Relaxed point defects in Mg4CdSe5 (Cmc21)

Each is one defect in a periodic cell, named by the atoms that it adds and removes. Nearby atoms may have rearranged, and its site needn't be the most stable one. Unless it was free, the lattice is the bulk crystal's, which may come from another functional.

One Se vacancy (Cd8Mg32Se39), relaxed in r2SCAN+rVV10:
79
Lattice="-8.4623 0 -6.8473 -8.4623 0 6.8473 6.3467 18.2968 0" pbc="T T T"
Mg -6.354 6.048 -6.647
Se -8.487 2.343 -4.331
Se -4.196 9.749 -4.288
Se -4.253 17.1 -4.27
Se -0.005 17.082 -4.271
Se -6.355 13.412 -4.179
Se -2.1 13.409 -4.184
Se -6.353 6.104 -4.009
Cd -8.772 4.797 -3.465
Cd -3.934 4.799 -3.465
Mg -6.353 8.658 -3.452
Mg -6.354 1.223 -3.421
Mg -10.65 1.261 -3.438
Mg -2.089 8.527 -3.43
Mg -4.223 12.182 -3.428
Mg -6.359 15.88 -3.438
Mg -2.128 15.883 -3.442
Mg -6.353 6.05 -1.243
Se -14.817 1.239 -0.876
Se -10.569 1.254 -0.855
Se -2.138 1.254 -0.853
Se -10.577 8.529 -0.853
Se -2.129 8.529 -0.853
Se -6.355 8.554 -0.862
Se -8.469 12.106 -0.854
Se -4.239 12.103 -0.855
Se 0 12.121 -0.877
Se -6.353 15.936 -0.858
Se -2.129 15.926 -0.863
Se 2.115 15.934 -0.859
Se -6.355 1.242 -0.844
Se -8.521 4.847 -0.808
Se -4.186 4.846 -0.808
Se -12.733 4.93 -0.756
Se 0.027 4.931 -0.756
Mg -12.702 2.464 -0.069
Mg -0.005 2.466 -0.069
Mg -10.595 6.114 0.015
Mg -2.112 6.113 0.015
Mg -12.699 9.71 -0.018
Mg -8.476 9.698 0.032
Mg -4.231 9.696 0.031
Mg -0.009 9.712 -0.019
Cd -10.588 13.429 0.01
Cd -6.352 13.439 0.003
Cd -2.121 13.429 0.007
Cd 2.11 13.439 0.013
Mg -8.47 17.122 -0.003
Mg -4.238 17.125 -0.004
Mg -0.009 17.104 -0.009
Mg 4.228 17.125 -0.002
Mg -8.457 2.424 0.054
Mg -4.252 2.423 0.055
Se -12.683 2.345 2.516
Se -4.285 2.549 2.621
Se -8.423 2.557 2.62
Se -10.282 6.129 2.574
Se -2.424 6.126 2.574
Se -8.38 9.667 2.612
Se -4.327 9.658 2.611
Se -0.048 9.748 2.558
Se -4.215 17.111 2.576
Se -0.014 17.076 2.568
Se -6.348 13.435 2.654
Se -2.149 13.397 2.661
Mg -6.357 1.238 3.381
Mg -10.518 1.268 3.411
Cd -7.781 5.175 3.369
Cd -4.923 5.172 3.369
Mg -2.154 8.523 3.417
Mg -8.437 12.145 3.401
Mg -4.271 12.132 3.402
Mg -0.022 12.18 3.42
Mg -6.337 15.899 3.409
Mg -2.127 15.866 3.412
Mg -6.356 8.296 3.496
Se -4.244 12.117 5.971
Se -2.122 15.928 5.992
Se -6.354 8.447 6.074
